Relaxed point defects in Sc2TeS2 (Immm)

Each is one defect in a periodic cell, named by the atoms that it adds and removes. Nearby atoms may have rearranged, and its site needn't be the most stable one. Unless it was free, the lattice is the bulk crystal's, which may come from another functional.

One S vacancy (S19Sc20Te10, charge +2), loosely relaxed in r2SCAN+rVV10:
49
Lattice="-3.8989 10.1577 0 -5.8483 -7.6183 -6.2677 -9.7472 -2.5394 6.2677" pbc="T T T"
Sc -9.957 2.543 -4.357
Sc -5.861 -2.554 -4.198
Sc -9.73 -2.557 -4.146
S -9.731 -5.085 -3.805
S -9.6 0.067 -3.781
S -5.986 0.083 -3.803
S -5.748 -5.164 -3.737
S -3.935 -2.452 -2.464
S -11.703 2.508 -2.508
S -11.715 -7.622 -2.418
S -7.769 -2.631 -2.43
S -11.654 -2.529 -2.445
Sc -15.615 -0.009 -2.159
Sc -11.635 -0.011 -2.23
Sc -3.974 0.083 -2.233
Sc -7.785 -5.164 -2.113
Sc -11.688 -5.075 -2.124
Sc -7.786 -0.252 -2.019
Sc -7.818 5.334 -2
Te -2.051 -0.033 -0.087
Te -13.555 0.076 -0.079
Te -9.741 -5.181 0.015
Te -13.645 -4.989 0.015
Te -17.551 0.001 0.047
Te -9.731 0.085 -0.01
Te -5.862 0.245 -0.011
Te -9.737 4.913 0.022
Te -5.852 5.006 0.017
Te -1.958 4.973 -0.003
Sc -15.383 0.022 1.9
Sc -11.681 -5.088 2.112
Sc -11.628 0.009 2.151
Sc -7.801 0.013 2.162
Sc -3.965 -0.001 2.161
Sc -11.704 5.069 2.167
Sc -7.799 5.071 2.185
S -11.693 -2.535 2.422
S -7.799 -2.542 2.433
S -7.817 7.612 2.422
S -15.718 2.466 2.541
S -11.694 2.542 2.457
S -7.792 2.541 2.475
S -13.639 0.029 3.755
S -13.673 5.073 3.835
S -9.735 -0.004 3.855
S -9.759 5.08 3.856
Sc -9.745 -2.544 4.101
Sc -9.753 2.543 4.141
Sc -13.664 2.551 4.125

One Te vacancy (S20Sc20Te9, charge +2), loosely relaxed in r2SCAN+rVV10:
49
Lattice="-3.8989 10.1577 0 -5.8483 -7.6183 -6.2677 -9.7472 -2.5394 6.2677" pbc="T T T"
Sc -9.734 -2.497 -4.159
Sc -5.841 -2.541 -4.116
Sc -9.731 2.542 -4.139
S -9.827 -5.078 -3.919
S -9.744 0.014 -3.827
S -5.841 -0.017 -3.815
S -5.843 -5.076 -3.731
S -11.693 -7.633 -2.459
S -7.81 -2.557 -2.448
S -3.87 -2.562 -2.448
S -11.607 -2.541 -2.357
S -11.701 2.569 -2.441
S -7.782 2.561 -2.44
Sc -7.618 5.068 -2.354
Sc -7.963 -5.077 -2.346
Sc -11.706 -5.122 -2.121
Sc -15.607 -0.004 -2.139
Sc -11.675 0.042 -2.117
Sc -7.801 0.01 -2.139
Sc -3.891 -0.003 -2.132
Te -13.638 -5.142 -0.002
Te -9.589 -5.088 -0.016
Te -17.548 -5.014 -0.011
Te -17.545 0.001 -0.006
Te -13.639 -0.028 -0.019
Te -9.737 0 0.002
Te -5.856 0.003 -0.009
Te -1.941 0.021 0.006
Te -5.998 5.093 -0.01
Sc -11.693 -5.031 2.102
Sc -15.567 -0.043 2.103
Sc -11.694 0.003 2.122
Sc -7.794 -0.012 2.128
Sc -3.907 -0.043 2.103
S -15.499 2.54 2.343
Sc -11.881 5.087 2.344
Sc -7.62 5.076 2.335
S -7.809 -2.563 2.429
S -11.695 -2.532 2.433
S -11.717 2.56 2.432
S -7.781 2.556 2.435
S -7.786 7.589 2.434
S -9.748 5.074 3.714
S -13.64 -0.007 3.822
S -9.748 0.015 3.808
S -13.74 5.077 3.921
Sc -9.75 2.539 4.101
Sc -9.771 -2.498 4.152
Sc -13.636 2.493 4.153

One Sc vacancy (S20Sc19Te10, charge -3), loosely relaxed in r2SCAN+rVV10:
49
Lattice="-3.8989 10.1577 0 -5.8483 -7.6183 -6.2677 -9.7472 -2.5394 6.2677" pbc="T T T"
Sc -5.851 -2.609 -4.062
Sc -9.747 -2.449 -4.077
S -9.76 -5.05 -3.839
S -5.843 -5.088 -3.849
S -9.752 0.013 -3.83
S -5.833 -0.033 -3.817
S -11.709 -7.606 -2.465
S -3.864 -2.558 -2.444
S -11.728 -2.53 -2.426
S -7.806 -2.544 -2.409
S -11.873 2.549 -2.309
S -7.636 2.536 -2.344
Sc -11.697 -5.072 -2.157
Sc -7.747 -5.14 -2.233
Sc -11.664 0.088 -2.205
Sc -7.84 0.062 -2.209
Sc -7.846 4.995 -2.222
Sc -15.645 0.011 -2.094
Sc -3.856 -0.011 -2.09
Te -13.651 -5.087 0.006
Te -9.747 -4.993 -0.019
Te -13.637 -0.122 -0.003
Te -5.859 -0.098 0.007
Te -17.566 0.038 0.01
Te -1.924 0.016 0.01
Te -9.746 0.067 -0.005
Te -9.747 5.039 0.002
Te -5.841 5.13 -0.008
Te -1.95 5.084 0
Sc -11.676 -5.073 2.14
Sc -15.651 -0.035 2.148
Sc -11.697 -0.009 2.104
Sc -7.782 -0.009 2.115
Sc -3.823 0.01 2.143
Sc -11.703 5.093 2.12
Sc -7.78 5.098 2.127
S -15.571 2.542 2.422
S -11.7 2.543 2.437
S -7.802 2.542 2.44
S -7.807 7.617 2.436
S -11.675 -2.539 2.451
S -7.815 -2.542 2.451
S -13.625 0.002 3.798
S -9.751 0.009 3.799
S -13.638 5.072 3.821
S -9.754 5.072 3.795
Sc -13.653 2.522 4.133
Sc -9.762 2.533 4.132
Sc -9.753 -2.533 4.23

One Sc vacancy (S20Sc19Te10, charge -2, atomic moments summing to 0.6 μB), loosely relaxed in r2SCAN+rVV10:
49
Lattice="-3.8989 10.1577 0 -5.8483 -7.6183 -6.2677 -9.7472 -2.5394 6.2677" pbc="T T T"
Sc -5.849 -2.622 -4.075
Sc -9.745 -2.466 -4.083
S -9.758 -5.058 -3.836
S -5.844 -5.094 -3.832
S -9.754 0.005 -3.838
S -5.824 -0.031 -3.832
S -11.71 -7.617 -2.443
S -3.867 -2.553 -2.437
S -11.728 -2.532 -2.43
S -7.801 -2.543 -2.413
S -11.861 2.54 -2.301
S -7.648 2.529 -2.334
Sc -7.752 -5.132 -2.219
Sc -7.848 0.042 -2.23
Sc -11.657 0.07 -2.211
Sc -7.847 5.006 -2.213
Sc -11.695 -5.069 -2.147
Sc -15.63 0 -2.122
Sc -3.873 -0.016 -2.135
Te -13.649 -5.081 -0.001
Te -9.748 -4.99 -0.008
Te -13.674 -0.135 -0.008
Te -5.81 -0.015 -0.001
Te -9.741 0.058 -0.012
Te -9.745 5.03 -0.005
Te -5.848 5.115 -0.005
Te -1.859 0.001 0.057
Te -17.632 0.12 0.054
Sc -11.683 -5.083 2.133
Sc -11.701 -0.002 2.106
Sc -7.774 -0.004 2.121
Sc -11.696 5.084 2.115
Sc -7.786 5.088 2.126
Sc -15.661 -0.027 2.185
Sc -3.814 0.017 2.191
S -11.681 -2.54 2.432
S -7.801 -2.54 2.437
S -15.573 2.537 2.424
S -11.706 2.541 2.437
S -7.797 2.539 2.446
S -7.823 7.616 2.43
S -13.618 -0.004 3.813
S -9.751 0.009 3.787
S -13.638 5.076 3.813
S -9.756 5.072 3.801
Sc -13.653 2.528 4.135
Sc -9.762 2.536 4.134
Sc -9.76 -2.531 4.16
Te -11.698 2.541 6.265

One interstitial S atom (S21Sc20Te10, charge -2), relaxed in r2SCAN+rVV10:
51
Lattice="-3.8989 10.1577 0 -5.8483 -7.6183 -6.2677 -9.7472 -2.5394 6.2677" pbc="T T T"
Te -7.793 -2.523 -6.243
Sc -9.941 -2.405 -4.275
Sc -9.731 2.556 -4.079
Sc -5.856 -2.559 -4.042
S -5.782 -0.027 -3.8
S -9.386 0.075 -3.764
S -5.826 -5.08 -3.741
S -9.742 -5.036 -3.733
Sc -11.715 -0.031 -2.65
S -7.744 2.525 -2.508
S -11.778 -7.567 -2.388
S -3.865 -2.569 -2.355
S -7.824 -2.542 -2.443
S -11.708 2.514 -2.438
S -11.723 -2.542 -2.337
Sc -7.804 -5.056 -2.093
Sc -11.735 -5.041 -2.106
Sc -3.858 -0.019 -2.117
Sc -7.735 5.012 -2.058
Sc -15.698 0.015 -2.022
Sc -7.69 -0.027 -2.024
Te -13.595 0.025 -0.068
Te -5.83 3.986 -0.107
Te -9.741 -5.02 0.049
Te -9.757 -0.016 -0.043
Te -1.957 0.23 0.034
Te -9.754 4.96 0.023
Te -13.666 -5.201 0.069
Te -17.602 0.117 0.057
Te -5.789 0.157 0.052
S -5.856 6.82 1.156
Sc -7.617 5.228 1.965
Sc -15.525 -0.025 2.063
Sc -11.658 0.006 2.067
Sc -7.836 0.048 2.13
Sc -11.683 -5.101 2.184
Sc -3.954 0.068 2.223
Sc -11.684 5.088 2.215
S -11.683 -2.56 2.444
S -7.853 -2.528 2.483
S -15.565 2.526 2.477
S -11.721 2.547 2.483
S -7.821 2.576 2.495
S -8.19 7.731 2.471
S -13.59 -0.041 3.733
S -9.773 0.02 3.812
S -9.715 5.1 3.811
S -13.669 5.059 3.915
Sc -9.765 2.584 4.145
Sc -9.785 -2.531 4.158
Sc -13.676 2.473 4.211

One interstitial Sc atom (S20Sc21Te10, charge +3), loosely relaxed in r2SCAN+rVV10:
51
Lattice="-3.8989 10.1577 0 -5.8483 -7.6183 -6.2677 -9.7472 -2.5394 6.2677" pbc="T T T"
Sc -5.897 -2.54 -4.231
Sc -9.715 -2.511 -4.117
Sc -9.717 2.522 -4.075
Sc -9.717 -7.532 -3.99
S -9.749 -5.057 -3.868
S -5.846 -5.093 -3.884
S -5.85 -0.002 -3.863
S -9.723 0.005 -3.806
S -7.785 -2.545 -2.466
S -3.878 -2.539 -2.538
S -11.687 -7.62 -2.406
S -11.651 -2.535 -2.409
S -7.755 2.519 -2.402
S -11.652 2.556 -2.382
Sc -3.882 0.098 -2.28
Sc -7.782 4.995 -2.277
Sc -7.787 -5.061 -2.196
Sc -7.785 -0.029 -2.157
Sc -11.681 -5.076 -2.114
Sc -15.649 -0.006 -2.036
Sc -11.606 0.003 -2.035
Te -13.635 -5.101 0
Te -9.666 -5.136 -0.036
Te -5.766 -0.254 0.012
Te -1.993 -0.221 0
Te -17.582 0.029 0.031
Te -13.619 0.04 0
Te -9.671 -0.019 0.03
Te -9.669 5.333 -0.008
Te -5.881 5.315 -0.015
Sc -7.753 7.62 -0.001
Sc -11.593 -5.072 2.034
Sc -15.567 0 2.111
Sc -11.66 0.011 2.126
Sc -7.796 -0.024 2.206
Sc -11.679 5.084 2.167
Sc -7.771 4.984 2.272
S -11.664 -2.533 2.397
S -15.563 2.543 2.402
S -7.77 2.512 2.423
S -11.653 2.552 2.411
S -7.769 -2.547 2.465
S -7.764 7.622 2.533
S -13.632 0.03 3.842
S -13.631 5.088 3.805
S -9.749 -0.012 3.854
S -9.735 5.073 3.862
Sc -9.724 -2.543 4.096
Sc -9.743 2.528 4.137
Sc -13.605 2.565 4.061
Te -11.727 2.548 6.234

One interstitial Sc atom (S20Sc21Te10, charge +2, atomic moments summing to 0.7 μB), loosely relaxed in r2SCAN+rVV10:
51
Lattice="-3.8989 10.1577 0 -5.8483 -7.6183 -6.2677 -9.7472 -2.5394 6.2677" pbc="T T T"
Sc -5.889 -2.54 -4.227
Sc -9.719 -2.522 -4.112
Sc -9.708 2.527 -4.064
Sc -9.714 -7.573 -4
S -9.746 -5.067 -3.876
S -5.854 -5.094 -3.9
S -5.856 0.002 -3.873
S -9.725 0.004 -3.804
S -7.78 -2.542 -2.464
S -3.89 -2.537 -2.549
S -11.685 -7.621 -2.398
S -11.645 -2.54 -2.401
S -7.757 2.53 -2.391
S -11.647 2.556 -2.372
Sc -3.889 0.055 -2.27
Sc -7.791 5.037 -2.269
Sc -7.79 -5.066 -2.206
Sc -7.779 -0.017 -2.163
Sc -11.686 -5.076 -2.131
Sc -15.643 -0.005 -2.042
Sc -11.616 0.002 -2.039
Te -13.632 -5.094 -0.009
Te -9.674 -5.119 -0.03
Te -5.779 -0.215 0.011
Te -1.977 -0.212 0.006
Te -17.571 0.025 0.025
Te -13.622 0.023 0.013
Te -9.671 -0.035 0.028
Te -9.674 5.309 -0.011
Te -5.876 5.285 -0.016
Sc -7.765 7.62 -0.001
Sc -11.601 -5.075 2.04
Sc -15.566 -0.002 2.129
Sc -11.664 0.006 2.135
Sc -7.786 -0.013 2.21
Sc -11.664 5.086 2.163
Sc -7.764 5.025 2.264
S -11.66 -2.537 2.398
S -15.568 2.542 2.397
S -11.654 2.548 2.41
S -7.767 2.523 2.411
S -7.768 -2.542 2.467
S -7.76 7.618 2.545
S -13.634 0.019 3.85
S -13.629 5.083 3.798
S -9.748 -0.008 3.857
S -9.738 5.077 3.864
Sc -9.732 -2.544 4.099
Sc -9.733 2.534 4.128
Sc -13.617 2.554 4.057
Te -11.724 2.568 6.231

S in place of one Sc atom (S21Sc19Te10, charge +1), loosely relaxed in r2SCAN+rVV10:
50
Lattice="-3.8989 10.1577 0 -5.8483 -7.6183 -6.2677 -9.7472 -2.5394 6.2677" pbc="T T T"
S -9.742 2.087 -4.52
Sc -9.76 -2.593 -4.229
Sc -5.869 -2.59 -4.088
S -9.78 -5.065 -3.825
S -5.858 -5.05 -3.832
S -5.837 -0.022 -3.767
S -9.819 0.064 -3.738
S -11.662 -2.469 -2.486
S -7.885 -2.492 -2.487
S -11.738 -7.602 -2.361
S -3.866 -2.559 -2.423
S -7.773 2.509 -2.394
S -11.752 2.555 -2.399
Sc -15.489 0.027 -2.266
Sc -7.755 -5.069 -2.176
Sc -3.962 -0.07 -2.177
Sc -7.872 5.045 -2.195
Sc -11.712 -5.012 -2.095
Sc -7.765 0.046 -2.044
Sc -11.771 0.087 -2.02
Te -13.662 -4.97 0.011
Te -9.732 -4.994 -0.007
Te -17.538 -4.923 -0.012
Te -5.794 -0.166 0.048
Te -13.757 -0.029 0.043
Te -9.752 5.078 0.011
Te -5.878 5.084 -0.041
Te -17.635 -0.641 0.139
Te -9.76 0.011 0.051
Te -1.813 0.235 0.149
Sc -11.694 -5.095 2.116
Sc -11.693 5.073 2.115
Sc -7.773 5.081 2.119
Sc -11.689 -0.003 2.183
Sc -7.797 0.024 2.17
Sc -15.599 -0.009 2.3
Sc -3.912 0.049 2.274
S -15.603 2.512 2.424
S -7.758 7.648 2.401
S -11.695 -2.543 2.488
S -7.786 -2.528 2.477
S -11.699 2.534 2.452
S -7.789 2.557 2.456
S -13.67 5.08 3.809
S -9.752 5.121 3.825
S -13.594 -0.038 3.914
S -9.734 0.004 3.871
Sc -9.731 -2.543 4.082
Sc -13.651 2.547 4.128
Sc -9.745 2.565 4.135

S in place of one Sc atom (S21Sc19Te10, charge +3), loosely relaxed in r2SCAN+rVV10:
50
Lattice="-3.8989 10.1577 0 -5.8483 -7.6183 -6.2677 -9.7472 -2.5394 6.2677" pbc="T T T"
S -9.887 2.023 -4.281
Sc -9.83 -2.59 -4.2
Sc -5.808 -2.527 -4.043
S -9.762 -5.068 -3.892
S -5.869 -5.001 -3.929
S -5.787 -0.001 -3.653
S -9.855 0.041 -3.598
S -11.668 -2.494 -2.486
S -7.898 -2.473 -2.529
S -11.559 2.539 -2.527
S -11.719 -7.618 -2.359
S -3.833 -2.553 -2.443
S -7.818 2.51 -2.398
Sc -7.733 -5.004 -2.234
Sc -15.506 -0.008 -2.225
Sc -7.893 5.058 -2.244
Sc -11.705 -5.046 -2.135
Sc -3.907 -0.062 -2.078
Sc -11.806 0.019 -1.909
Sc -7.754 0.048 -1.948
Te -9.712 -5.212 -0.084
Te -5.844 5.043 -0.083
Te -13.707 -4.93 -0.023
Te -17.579 -4.032 -0.001
Te -9.742 5.268 -0.04
Te -17.66 -1.184 0.126
Te -5.794 -0.283 0.085
Te -9.771 -0.094 0.098
Te -13.774 0.064 0.091
Te -1.78 0.125 0.168
Sc -11.716 -5.091 2.026
Sc -11.682 5.079 2.03
Sc -7.769 5.094 2.061
Sc -11.675 0.005 2.228
Sc -7.805 -0.004 2.203
Sc -3.922 0.025 2.24
Sc -15.55 -0.038 2.397
S -15.636 2.493 2.363
S -7.786 2.548 2.402
S -11.719 -2.538 2.483
S -7.796 -2.54 2.51
S -11.687 2.537 2.464
S -7.735 7.644 2.474
S -13.709 5.076 3.685
S -9.723 5.107 3.727
S -13.564 0.002 4.005
S -9.745 0.004 3.951
Sc -13.714 2.59 4.029
Sc -9.777 -2.584 4.054
Sc -9.681 2.581 4.051

S in place of one Sc atom (S21Sc19Te10, charge -1), loosely relaxed in r2SCAN+rVV10:
50
Lattice="-3.8989 10.1577 0 -5.8483 -7.6183 -6.2677 -9.7472 -2.5394 6.2677" pbc="T T T"
S -5.837 -6.995 -6.05
Sc -5.861 -2.578 -4.037
Sc -9.743 -2.443 -4.043
Sc -9.728 -7.582 -3.939
S -9.758 -5.058 -3.83
S -5.817 -0.001 -3.782
S -5.828 -5.012 -3.719
S -9.742 0.023 -3.743
S -11.77 -7.612 -2.361
S -11.728 -2.516 -2.39
S -7.808 -2.523 -2.377
S -3.848 -2.535 -2.425
S -11.824 2.562 -2.29
Sc -7.764 -5.109 -2.165
Sc -3.903 -0.011 -2.153
S -7.648 2.543 -2.243
Sc -11.708 -5.036 -2.122
Sc -15.618 0.011 -2.139
Sc -11.663 0.084 -2.134
Sc -7.836 0.055 -2.135
Sc -7.826 5.02 -2.135
Te -13.679 -5.09 0.011
Te -17.536 -5.01 0.024
Te -9.753 -4.962 0.001
Te -13.734 -0.007 0.045
Te -9.746 0.033 0.035
Te -9.741 5.084 0.038
Te -5.826 5.238 0.033
Te -17.476 -0.779 0.128
Te -2.003 -0.752 0.085
Te -5.766 -0.149 0.055
Sc -11.7 -5.092 2.105
Sc -11.73 0.014 2.128
Sc -7.774 0.025 2.108
Sc -11.691 5.082 2.104
Sc -7.77 5.1 2.147
S -11.727 -2.527 2.408
S -7.79 -2.524 2.441
Sc -15.603 0.001 2.362
S -15.587 2.529 2.448
S -7.791 2.557 2.444
S -11.719 2.551 2.456
S -7.822 7.625 2.505
S -9.748 0.027 3.763
S -13.654 5.093 3.778
S -9.758 5.087 3.815
S -13.567 0.004 3.939
Sc -9.773 -2.517 4.027
Sc -9.766 2.553 4.129
Sc -13.648 2.571 4.176

S in place of one Sc atom (S21Sc19Te10, charge -3), loosely relaxed in r2SCAN+rVV10:
50
Lattice="-3.8989 10.1577 0 -5.8483 -7.6183 -6.2677 -9.7472 -2.5394 6.2677" pbc="T T T"
Sc -5.797 -2.589 -3.992
Sc -9.72 -2.484 -4.009
S -9.683 -0.026 -3.831
S -5.747 -0.037 -3.752
S -9.757 -5.055 -3.711
S -5.769 -5.057 -3.725
S -11.59 -7.62 -2.504
S -7.768 -2.551 -2.355
S -3.84 -2.571 -2.412
S -11.699 -2.54 -2.375
S -11.749 2.536 -2.416
S -7.583 2.529 -2.289
Sc -7.721 -5.143 -2.151
Sc -11.615 0.076 -2.203
Sc -7.781 0.058 -2.199
Sc -11.678 -5.101 -2.08
Sc -15.643 0.026 -2.054
Sc -7.782 4.998 -2.133
Sc -3.708 0.012 -1.903
S -2.05 -1.043 -0.161
Te -9.708 -5.021 0.047
Te -5.805 -0.162 0.036
Te -13.602 -0.108 0
Te -9.698 0.099 0.011
Te -1.929 4.789 0.03
Te -5.787 5.147 0.046
Te -13.629 -5.087 0.051
Te -17.557 0.098 0.081
Te -1.909 1.407 0.054
Te -9.719 5.01 0.057
Sc -3.645 -0.007 2.001
Sc -11.661 0.004 2.096
Sc -11.648 -5.073 2.199
Sc -15.635 -0.048 2.165
Sc -7.712 -0.028 2.153
Sc -11.66 5.108 2.184
Sc -7.754 5.098 2.182
S -15.563 2.549 2.441
S -7.743 2.536 2.471
S -11.663 2.553 2.465
S -7.79 7.6 2.483
S -11.633 -2.529 2.555
S -7.859 -2.546 2.572
S -13.636 0.031 3.737
S -9.685 0.019 3.757
S -13.589 5.051 3.87
S -9.728 5.068 3.877
Sc -13.653 2.514 4.12
Sc -9.706 2.515 4.13
Sc -9.86 -2.56 4.447

S in place of one Sc atom (S21Sc19Te10, charge +2, atomic moments summing to 0.6 μB), loosely relaxed in r2SCAN+rVV10:
50
Lattice="-3.8989 10.1577 0 -5.8483 -7.6183 -6.2677 -9.7472 -2.5394 6.2677" pbc="T T T"
S -9.797 2.065 -4.379
Sc -9.794 -2.607 -4.224
Sc -5.841 -2.562 -4.08
S -9.768 -5.075 -3.874
S -5.867 -5.035 -3.896
S -5.813 -0.009 -3.713
S -9.82 0.06 -3.669
S -11.658 -2.476 -2.495
S -7.893 -2.49 -2.517
S -11.628 2.544 -2.493
S -11.729 -7.6 -2.361
S -3.854 -2.553 -2.448
S -7.802 2.511 -2.405
Sc -7.745 -5.042 -2.209
Sc -15.515 0.019 -2.206
Sc -7.882 5.059 -2.227
Sc -11.705 -5.025 -2.124
Sc -3.939 -0.062 -2.129
Sc -7.757 0.044 -1.988
Sc -11.783 0.056 -1.97
Te -5.867 5.048 -0.061
Te -9.721 -5.139 -0.047
Te -13.676 -4.948 -0.013
Te -17.559 -4.411 -0.016
Te -9.751 5.252 -0.018
Te -17.644 -0.913 0.137
Te -5.792 -0.255 0.072
Te -9.764 -0.09 0.081
Te -13.741 0.066 0.07
Te -1.798 0.109 0.17
Sc -11.705 -5.093 2.063
Sc -11.69 5.08 2.071
Sc -7.78 5.094 2.098
Sc -11.68 -0.001 2.218
Sc -7.804 0.011 2.193
Sc -15.577 -0.024 2.327
Sc -3.914 0.023 2.258
S -15.626 2.503 2.387
S -7.793 2.557 2.426
S -11.706 -2.541 2.496
S -7.794 -2.532 2.51
S -11.685 2.534 2.458
S -7.763 7.642 2.465
S -13.695 5.072 3.736
S -9.747 5.12 3.787
S -9.74 0.007 3.929
S -13.588 -0.017 3.96
Sc -9.753 -2.567 4.09
Sc -13.688 2.563 4.072
Sc -9.715 2.572 4.099

S in place of one Sc atom (S21Sc19Te10, charge -2, atomic moments summing to 0.6 μB), loosely relaxed in r2SCAN+rVV10:
50
Lattice="-3.8989 10.1577 0 -5.8483 -7.6183 -6.2677 -9.7472 -2.5394 6.2677" pbc="T T T"
Te -7.761 -2.786 -6.226
Sc -5.819 -2.579 -4.016
Sc -9.733 -2.48 -4.004
S -9.706 -0.016 -3.84
S -5.79 -0.041 -3.812
S -5.797 -5.057 -3.729
S -9.771 -5.049 -3.723
S -11.6 -7.619 -2.515
S -3.854 -2.602 -2.409
S -11.708 -2.537 -2.372
S -7.77 -2.544 -2.357
S -11.762 2.546 -2.414
S -7.6 2.519 -2.312
Sc -7.821 0.048 -2.197
Sc -11.626 0.075 -2.199
Sc -11.693 -5.099 -2.086
Sc -7.777 -5.137 -2.114
Sc -3.847 -0.063 -2.083
Sc -15.628 0.03 -2.074
Sc -7.765 4.957 -2.114
S -2.142 -0.863 -0.227
Te -13.612 -0.088 0.017
Te -5.788 -0.032 0.007
Te -9.704 0.107 0.012
Te -9.726 5.002 0.048
Te -5.787 5.121 0.045
Te -13.634 -5.125 0.056
Te -9.721 -5.021 0.056
Te -17.538 0.003 0.079
Te -1.534 1.448 0.332
Sc -3.669 0.001 2.015
Sc -11.664 -0.012 2.109
Sc -7.717 -0.027 2.125
Sc -11.643 -5.089 2.195
Sc -15.61 -0.035 2.194
Sc -11.664 5.091 2.184
Sc -7.756 5.096 2.18
S -7.848 -2.55 2.546
S -11.635 -2.548 2.537
S -15.543 2.524 2.463
S -11.675 2.537 2.479
S -7.749 2.535 2.461
S -7.791 7.608 2.465
S -9.68 0.011 3.748
S -13.577 -0.033 3.848
S -13.597 5.046 3.879
S -9.725 5.069 3.868
Sc -9.697 2.522 4.121
Sc -13.637 2.508 4.151
Sc -9.803 -2.548 4.397

Te in place of one Sc atom (S20Sc19Te11, charge +1), loosely relaxed in r2SCAN+rVV10:
50
Lattice="-3.8989 10.1577 0 -5.8483 -7.6183 -6.2677 -9.7472 -2.5394 6.2677" pbc="T T T"
Te -9.784 2.531 -4.285
Sc -5.866 -2.534 -4.176
Sc -9.742 -2.604 -4.147
S -5.878 -0.002 -3.891
S -9.757 -5.107 -3.776
S -9.759 -0.056 -3.814
S -5.843 -5.078 -3.738
S -11.695 -7.65 -2.458
S -7.8 -2.557 -2.474
S -3.916 -2.546 -2.457
S -11.692 -2.572 -2.439
S -11.697 2.52 -2.432
S -7.796 2.516 -2.447
Sc -15.535 -0.031 -2.23
Sc -3.964 -0.025 -2.236
Sc -11.717 -5.107 -2.124
Sc -7.82 -5.075 -2.073
Sc -11.698 -0.054 -2.116
Sc -7.798 -0.026 -2.14
Sc -7.787 5.082 -2.079
Te -13.648 -5.168 0.008
Te -9.754 -5.157 0.017
Te -5.835 -0.146 -0.031
Te -9.733 -0.047 -0.008
Te -17.531 0.131 -0.037
Te -13.665 0.11 -0.031
Te -1.989 0.518 -0.04
Te -5.835 4.961 -0.003
Te -1.952 4.962 -0.021
Te -9.748 5.116 0.032
Sc -15.578 0.015 2.147
Sc -11.686 -0.001 2.091
Sc -7.78 -0.018 2.112
Sc -3.921 -0.01 2.133
Sc -7.783 5.041 2.136
Sc -11.694 -5.094 2.151
Sc -11.693 5.061 2.158
S -11.709 -2.555 2.412
S -7.792 -2.561 2.427
S -11.691 2.532 2.441
S -7.788 2.512 2.428
S -7.746 7.6 2.39
S -15.603 2.533 2.474
S -13.635 -0.02 3.775
S -9.743 -0.01 3.763
S -9.73 5.063 3.839
S -13.656 5.08 3.867
Sc -9.754 -2.54 4.059
Sc -13.639 2.532 4.123
Sc -9.739 2.516 4.118

Te in place of one Sc atom (S20Sc19Te11, charge +3), loosely relaxed in r2SCAN+rVV10:
50
Lattice="-3.8989 10.1577 0 -5.8483 -7.6183 -6.2677 -9.7472 -2.5394 6.2677" pbc="T T T"
Sc -9.734 -2.566 -4.265
Sc -5.814 -2.509 -4.256
Te -9.716 2.495 -4.245
S -9.756 -5.078 -3.797
S -5.81 -5.062 -3.83
S -5.831 0 -3.8
S -9.761 -0.035 -3.681
S -11.753 -2.531 -2.603
S -7.752 -2.547 -2.623
S -3.927 -2.541 -2.464
S -7.792 2.503 -2.357
S -11.683 -7.583 -2.313
S -11.707 2.542 -2.297
Sc -11.783 -5.007 -2.246
Sc -7.753 -5.035 -2.196
Sc -7.731 -0.075 -2.121
Sc -15.526 0.012 -2.091
Sc -11.785 -0.044 -2.138
Sc -3.975 -0.025 -2.094
Sc -7.783 5.088 -2.136
Te -13.603 -5.037 -0.061
Te -5.837 5.159 -0.074
Te -9.749 -3.99 -0.017
Te -9.761 -1.1 0.031
Te -17.541 -0.647 0.047
Te -13.613 0.018 0.036
Te -1.974 0.381 0.041
Te -9.804 5.196 -0.026
Te -5.881 -0.083 0.069
Sc -7.82 5.08 2.02
Sc -11.767 -5.04 2.161
Sc -15.585 0.011 2.192
Sc -11.729 -0.036 2.221
Sc -3.9 0.018 2.236
Sc -11.625 5.109 2.175
Sc -7.741 -0.049 2.255
S -11.681 2.536 2.314
S -7.831 2.505 2.316
S -15.625 2.548 2.352
S -7.807 7.638 2.434
S -11.747 -2.543 2.588
S -7.739 -2.538 2.598
S -13.664 5.074 3.745
S -13.655 -0.001 3.847
S -9.741 -0.003 3.838
S -9.704 5.084 3.805
Sc -13.643 2.563 4.041
Sc -9.754 2.54 4.061
Sc -9.758 -2.553 4.192
Te -11.688 2.603 6.179

Te in place of one Sc atom (S20Sc19Te11, charge -1), loosely relaxed in r2SCAN+rVV10:
50
Lattice="-3.8989 10.1577 0 -5.8483 -7.6183 -6.2677 -9.7472 -2.5394 6.2677" pbc="T T T"
Te -7.798 -2.589 -6.204
Te -9.754 1.913 -5.537
Sc -9.739 -2.628 -3.992
Sc -5.864 -2.636 -3.998
S -5.881 -0.03 -3.903
S -5.828 -5.076 -3.755
S -9.785 -5.12 -3.718
S -9.761 -0.205 -3.67
S -11.712 -7.647 -2.471
S -7.715 2.502 -2.466
S -3.848 -2.545 -2.355
S -11.787 2.489 -2.41
S -11.759 -2.576 -2.347
S -7.785 -2.587 -2.319
Sc -3.936 -0.036 -2.262
Sc -15.575 -0.046 -2.243
Sc -7.777 0.033 -2.153
Sc -7.74 -5.179 -2.14
Sc -11.728 -5.099 -2.062
Sc -11.712 0.027 -2.124
Sc -7.833 4.974 -2.135
Te -17.383 0.911 -0.083
Te -2.143 0.906 -0.077
Te -9.739 -5.125 0.03
Te -13.704 -0.034 -0.009
Te -5.8 0 -0.002
Te -9.739 0.159 0.004
Te -9.734 4.841 0.049
Te -13.676 -5.176 0.067
Te -5.836 4.991 0.055
Sc -11.699 0 2.059
Sc -7.782 -0.007 2.082
Sc -11.687 5.041 2.129
Sc -11.68 -5.105 2.164
Sc -15.617 0.01 2.178
Sc -3.853 -0.014 2.214
Sc -7.777 5.03 2.17
S -11.682 -2.556 2.395
S -7.805 -2.568 2.396
S -7.775 7.59 2.363
S -15.55 2.547 2.525
S -11.705 2.522 2.497
S -7.804 2.509 2.505
S -9.768 -0.015 3.736
S -13.641 -0.016 3.767
S -13.625 5.067 3.835
S -9.767 5.061 3.87
Sc -9.75 -2.563 4.086
Sc -13.634 2.518 4.206
Sc -9.769 2.499 4.182
